Relaxed point defects in Sr2SnO4 (P42/ncm)

Each is one defect in a periodic cell, named by the atoms that it adds and removes. Nearby atoms may have rearranged, and its site needn't be the most stable one. Unless it was free, the lattice is the bulk crystal's, which may come from another functional.

Sn in place of one O atom (O63Sn17Sr32, charge +5, atomic moments summing to 0.6 μB), loosely relaxed in r2SCAN:
112
Lattice="11.5457 0 0 0 11.5457 0 0 0 12.5012" pbc="T T T"
Sn 0.074 2.828 0.071
O 7.459 4.216 0.138
Sn 2.892 5.686 0.139
O 4.289 7.212 0.073
O 10.207 10.21 0.086
O 10.417 4.517 0.215
O 1.627 9.997 0.163
O 4.417 10.216 0.223
O 1.956 3.744 0.565
O 4.498 4.357 0.59
Sn 3.667 2.603 1.6
O 5.761 2.398 1.822
Sr 8.779 2.779 1.804
Sr 6.053 5.968 1.808
Sr 11.251 6.294 1.781
Sr 2.874 8.553 1.815
Sr 8.67 8.754 1.795
Sr 5.966 11.419 1.821
Sr 11.505 11.509 1.804
O 8.525 0.162 1.902
O 3.043 0.648 1.892
O 8.642 6.076 1.974
O 6.028 8.575 2.007
O 0.037 8.674 2.004
O 11.354 2.516 2.092
O 2.539 6.087 2.106
Sr 1.354 4.174 2.98
O 3.399 3.111 3.518
O 11.231 5.695 4.08
O 8.672 2.945 4.205
O 5.792 5.672 4.156
O 3.151 8.841 4.184
O 5.724 11.314 4.2
O 11.262 11.39 4.249
Sr 5.864 2.944 4.328
O 8.828 8.871 4.263
Sr 3.04 11.464 4.346
Sr 8.702 5.733 4.406
Sr 3.281 6.012 4.412
Sr 5.856 8.735 4.426
Sr 11.461 8.737 4.444
Sr 8.62 11.447 4.413
Sr 11.12 2.494 4.509
O 1.477 4.223 5.534
O 1.504 1.424 5.791
O 1.534 7.144 5.907
O 4.329 1.528 5.996
O 7.284 7.179 6.05
O 7.165 1.464 6.064
Sn 2.871 2.901 6.14
Sn 0.062 5.705 6.092
Sn 5.758 0.007 6.237
O 4.283 4.362 6.225
Sn 5.825 5.775 6.212
O 4.458 7.287 6.202
Sn 2.925 8.661 6.229
O 1.438 10.052 6.228
O 10.018 1.355 6.327
Sn 8.626 2.871 6.279
O 7.202 4.307 6.263
O 10.177 7.176 6.3
Sn 8.705 8.642 6.314
Sn 0.015 11.504 6.289
O 10.159 4.238 6.372
O 7.22 10.106 6.358
O 4.298 10.16 6.506
O 10.158 10.054 6.668
Sr 5.812 2.878 7.934
Sr 2.872 0.089 8.026
Sr 8.541 0.083 8.044
Sr 8.608 5.794 8.034
Sr 0.158 8.476 8.008
Sr 5.829 8.575 8.024
Sr 0.056 2.906 8.074
O 0.387 5.646 8.123
Sr 2.936 5.779 8.094
O 0.352 0.361 8.242
O 2.719 2.884 8.156
O 5.767 0.34 8.267
O 8.457 2.785 8.31
O 5.79 5.79 8.269
O 2.763 8.361 8.253
O 8.437 8.353 8.313
O 8.902 11.292 10.341
O 8.909 5.553 10.427
O 5.524 8.685 10.444
O 0.086 8.824 10.397
O 3.066 11.318 10.396
O 0.12 3.223 10.535
Sr 11.471 11.422 10.542
Sr 2.617 2.878 10.561
Sr 8.913 3.012 10.621
O 3.053 5.378 10.625
Sr 11.516 5.784 10.568
Sr 5.643 6.009 10.626
Sr 2.88 8.699 10.635
Sr 8.738 8.729 10.622
Sr 5.687 11.306 10.582
O 7.148 1.382 11.885
O 1.243 1.188 12.2
O 4.161 1.737 12.199
O 7.175 7.141 12.212
Sn 8.679 0.025 12.339
O 10.001 1.588 12.321
Sn 5.932 2.939 12.292
O 1.346 7.044 12.29
Sn 2.887 0.012 12.395
Sn 8.741 5.813 12.433
O 10.039 7.395 12.369
Sn 0.055 8.717 12.426
O 7.273 10.06 12.375
Sn 5.78 8.659 12.484

Sn in place of one O atom (O63Sn17Sr32, charge -1, atomic moments summing to 0.6 μB), loosely relaxed in r2SCAN:
112
Lattice="11.5457 0 0 0 11.5457 0 0 0 12.5012" pbc="T T T"
Sn 5.844 2.904 0.104
Sn 2.811 11.527 0.097
O 10.054 4.312 0.227
O 10.18 10.145 0.228
O 4.258 4.409 0.282
O 4.436 10.06 0.279
Sn 4.308 1.453 1.735
Sr 11.471 0.098 1.849
Sr 8.737 2.799 1.844
Sr 5.882 5.796 1.828
Sr 11.449 5.913 1.779
Sr 8.762 8.525 1.784
Sr 2.786 8.638 1.822
O 8.623 0.149 2.012
O 0.044 2.739 2.011
O 2.575 6.037 2.003
O 8.566 5.996 1.972
O 0.092 8.433 1.969
O 6.075 8.398 2.008
Sr 2.346 3.578 2.063
Sr 6.317 10.866 2.053
O 6.46 3.452 2.157
O 2.199 10.976 2.153
O 8.97 2.982 4.238
O 11.438 5.474 4.168
O 8.771 8.957 4.17
O 11.237 11.448 4.239
O 2.984 3.377 4.296
O 5.475 5.761 4.257
O 3.182 8.669 4.255
O 5.678 11.06 4.29
Sr 5.674 3.036 4.362
Sr 8.698 5.624 4.375
Sr 2.933 5.921 4.448
Sr 5.726 8.518 4.448
Sr 11.509 8.807 4.373
Sr 2.983 11.395 4.36
Sr 11.451 2.908 4.459
Sr 8.753 11.524 4.458
O 7.204 1.419 5.913
O 1.453 1.468 5.914
O 1.416 7.246 5.975
O 7.242 7.187 5.975
O 10.102 7.214 5.992
O 4.328 1.441 6.098
O 7.195 4.314 6.086
O 1.466 10.12 6.085
Sn 11.529 5.774 6.205
Sn 8.677 8.656 6.204
Sn 0.026 0.016 6.25
Sn 2.887 2.915 6.261
Sn 8.633 2.869 6.25
Sn 5.768 5.758 6.297
Sn 2.89 8.673 6.296
Sn 5.772 11.516 6.258
O 10.101 1.442 6.394
O 1.415 4.343 6.435
O 7.245 10.089 6.432
O 10.079 4.329 6.508
O 4.328 7.215 6.461
O 10.128 10.1 6.51
O 4.334 4.339 6.637
O 4.327 10.09 6.63
Sr 2.871 0.083 8.105
Sr 8.573 0.065 8.06
Sr 0.085 2.818 8.06
Sr 5.788 2.8 8.107
Sr 8.651 5.821 8.055
Sr 2.739 5.869 8.075
Sr 0.006 8.607 8.056
Sr 5.921 8.561 8.074
O 0.066 6.06 8.235
O 8.592 8.37 8.233
O 0.295 0.159 8.27
O 5.928 0.267 8.285
O 2.729 2.617 8.288
O 8.364 2.725 8.27
O 6.094 5.909 8.308
O 2.566 8.524 8.307
O 11.341 3.151 10.388
O 3.032 5.522 10.403
O 8.95 5.619 10.392
O 11.247 8.818 10.391
O 5.646 8.912 10.406
O 8.863 11.28 10.389
O 5.442 2.933 10.503
O 3.216 11.499 10.499
Sr 8.731 2.963 10.629
Sr 5.64 5.616 10.641
Sr 11.467 5.753 10.604
Sr 8.729 8.668 10.603
Sr 3.024 8.804 10.636
Sr 11.469 11.456 10.628
Sr 2.932 2.901 10.692
Sr 5.724 11.528 10.691
O 7.176 7.136 12.116
O 1.451 7.264 12.105
O 1.324 1.427 12.156
O 7.311 1.429 12.166
O 7.205 4.344 12.164
O 1.482 10.057 12.161
O 10.09 1.456 12.369
Sn 11.507 2.898 12.42
Sn 2.852 5.832 12.426
Sn 8.65 5.756 12.411
O 4.31 7.239 12.404
O 10.09 7.227 12.44
Sn 5.811 8.604 12.431
Sn 0.009 8.674 12.408
Sn 8.701 11.531 12.422
O 1.313 4.444 12.479
O 7.38 9.957 12.494

Sn in place of one Sr atom (O64Sn17Sr31, charge +2), loosely relaxed in r2SCAN:
112
Lattice="11.5457 0 0 0 11.5457 0 0 0 12.5012" pbc="T T T"
Sn 8.705 0.053 0.032
Sn 5.756 2.861 0.001
Sn 2.863 5.754 0.002
Sn 8.67 5.788 0.018
Sn 0.056 8.702 0.034
Sn 5.79 8.668 0.018
O 9.979 7.426 0.132
O 7.428 9.978 0.134
O 4.192 1.485 0.238
O 1.488 4.189 0.249
O 4.376 4.374 0.253
O 10.219 4.43 0.381
O 4.435 10.219 0.382
O 10.623 10.62 0.62
Sr 5.959 0.102 1.832
Sr 8.582 2.896 1.834
Sr 0.104 5.955 1.83
Sr 2.897 8.58 1.836
Sr 2.911 2.903 1.852
Sr 5.811 5.81 1.852
Sr 8.526 8.524 1.886
O 2.2 0.016 2.007
Sn 0.174 0.169 1.966
O 8.483 0.327 2.031
O 0.009 2.193 2.006
O 5.977 2.758 2.039
O 8.398 5.919 2.043
O 2.764 5.979 2.04
O 5.92 8.395 2.043
O 0.324 8.478 2.033
O 11.323 11.317 3.882
O 3.106 3.109 4.209
O 8.831 3.141 4.216
O 11.336 5.545 4.184
O 3.138 8.834 4.218
O 8.84 8.843 4.192
O 5.549 11.331 4.186
O 5.588 5.583 4.264
Sr 5.734 2.98 4.436
Sr 11.435 2.981 4.424
Sr 2.983 5.732 4.435
Sr 8.69 5.698 4.433
Sr 5.7 8.687 4.433
Sr 11.485 8.722 4.384
Sr 2.983 11.432 4.424
Sr 8.724 11.483 4.384
O 1.428 1.425 5.814
O 7.22 1.434 5.916
O 1.438 7.216 5.917
O 7.218 7.214 6.008
O 10.137 1.428 6.089
O 1.428 10.134 6.101
O 4.32 1.427 6.245
Sn 2.878 2.877 6.235
Sn 8.658 2.871 6.245
Sn 11.54 5.778 6.225
O 10.106 7.225 6.221
Sn 2.873 8.656 6.246
Sn 8.666 8.664 6.207
O 7.223 10.101 6.228
Sn 5.779 11.539 6.226
Sn 0.024 0.024 6.251
O 1.427 4.317 6.25
O 7.209 4.312 6.332
Sn 5.769 5.767 6.309
O 4.317 7.211 6.327
O 10.139 10.14 6.386
O 10.099 4.323 6.543
O 4.322 10.101 6.545
O 4.319 4.32 6.597
Sr 2.844 0.053 8.076
Sr 0.049 2.841 8.077
Sr 5.827 2.774 8.073
Sr 2.778 5.832 8.075
Sr 8.622 5.878 8.066
Sr 5.874 8.616 8.068
Sr 11.538 8.601 8.104
Sr 8.607 11.541 8.104
O 8.549 8.548 8.249
O 0.192 0.194 8.267
O 6.014 0.179 8.263
O 2.627 2.626 8.254
O 8.532 2.58 8.268
O 0.179 6.01 8.263
O 6.005 6.001 8.341
O 2.579 8.527 8.268
O 11.474 3.192 10.443
O 3.186 11.458 10.442
O 5.507 2.978 10.471
O 2.97 5.497 10.473
O 8.941 5.65 10.487
O 5.657 8.945 10.488
O 11.207 8.915 10.543
O 8.912 11.197 10.542
Sr 2.889 2.885 10.641
Sr 8.663 3.009 10.622
Sr 11.493 5.718 10.633
Sr 8.642 8.636 10.648
Sr 3.013 8.66 10.62
Sr 5.715 11.495 10.633
Sr 11.461 11.463 10.642
Sr 5.66 5.665 10.697
O 1.309 1.306 12.219
O 7.102 1.33 12.21
O 1.329 7.097 12.212
O 7.129 7.127 12.21
O 9.904 1.671 12.27
O 1.677 9.898 12.283
O 7.281 4.256 12.402
O 4.257 7.28 12.4
Sn 11.514 2.868 12.452
Sn 2.87 11.511 12.452

Sn in place of one Sr atom (O64Sn17Sr31, charge +1, atomic moments summing to 0.8 μB), loosely relaxed in r2SCAN:
112
Lattice="11.5457 0 0 0 11.5457 0 0 0 12.5012" pbc="T T T"
Sn 8.687 0.015 0.02
Sn 5.76 2.865 -0.001
Sn 2.868 5.758 -0.001
Sn 8.664 5.772 0.012
Sn 0.017 8.685 0.02
Sn 5.774 8.661 0.012
O 9.994 7.348 0.068
O 7.351 9.992 0.07
O 4.208 1.496 0.171
O 1.499 4.206 0.173
O 4.387 4.384 0.261
O 10.205 4.405 0.376
O 4.407 10.203 0.376
O 10.336 10.334 0.426
Sr 5.921 0.093 1.827
Sr 2.886 2.882 1.847
Sr 8.584 2.852 1.827
Sr 5.826 5.825 1.842
Sr 0.094 5.919 1.827
Sr 2.855 8.581 1.827
Sr 8.584 8.58 1.841
O 2.32 0.143 2.034
Sn 0.205 0.204 2.04
O 8.413 0.28 2.033
O 0.144 2.319 2.034
O 5.971 2.734 2.039
O 8.407 5.939 2.038
O 2.736 5.97 2.039
O 0.282 8.411 2.033
O 5.94 8.405 2.038
O 11.416 11.413 4.063
O 3.099 3.099 4.22
O 8.863 3.116 4.212
O 11.349 5.532 4.193
O 5.573 5.569 4.243
O 3.116 8.864 4.212
O 8.872 8.872 4.182
O 5.535 11.345 4.193
Sr 5.722 2.973 4.426
Sr 11.464 2.976 4.446
Sr 2.976 5.72 4.425
Sr 8.713 5.696 4.413
Sr 5.698 8.71 4.413
Sr 11.496 8.728 4.384
Sr 2.978 11.462 4.445
Sr 8.731 11.495 4.384
O 1.446 1.441 5.913
O 7.223 1.438 5.913
O 1.442 7.219 5.913
O 7.223 7.218 5.957
O 10.13 1.44 6.168
Sn 8.661 2.879 6.245
Sn -0.001 5.778 6.232
O 10.107 7.223 6.207
Sn 2.881 8.659 6.245
Sn 8.668 8.667 6.203
O 1.438 10.126 6.17
O 7.221 10.102 6.209
Sn 5.779 11.544 6.232
Sn 0.023 0.022 6.26
O 4.333 1.443 6.261
Sn 2.892 2.89 6.256
O 1.441 4.329 6.261
O 7.216 4.322 6.294
Sn 5.777 5.776 6.281
O 4.327 7.218 6.292
O 10.132 10.134 6.426
O 4.33 4.332 6.59
O 10.105 4.327 6.551
O 4.325 10.107 6.552
Sr 8.606 0.021 8.088
Sr 2.835 0.061 8.091
Sr 0.061 2.833 8.091
Sr 5.837 2.791 8.083
Sr 2.793 5.837 8.083
Sr 8.616 5.865 8.073
Sr 0.02 8.604 8.087
Sr 5.865 8.613 8.073
O 8.515 8.513 8.244
O 0.191 0.19 8.29
O 6.015 0.186 8.267
O 8.489 2.616 8.27
O 2.653 2.651 8.279
O 0.188 6.012 8.266
O 6.009 6.007 8.312
O 2.617 8.485 8.27
O 5.525 3.012 10.468
O 11.401 3.185 10.452
O 3.013 5.521 10.468
O 8.911 5.613 10.476
O 5.618 8.91 10.477
O 11.264 8.857 10.489
O 8.858 11.261 10.49
O 3.185 11.396 10.452
Sr 8.685 2.974 10.637
Sr 11.469 5.723 10.646
Sr 2.976 8.684 10.637
Sr 8.67 8.668 10.649
Sr 5.724 11.468 10.646
Sr 2.916 2.913 10.658
Sr 5.674 5.673 10.68
Sr 11.434 11.433 10.679
O 1.36 1.358 12.127
O 7.111 1.341 12.205
O 1.344 7.109 12.205
O 7.129 7.126 12.199
O 9.933 1.618 12.352
O 7.285 4.246 12.43
O 4.248 7.283 12.428
O 1.62 9.931 12.353
Sn 11.526 2.857 12.467
Sn 2.859 11.524 12.467
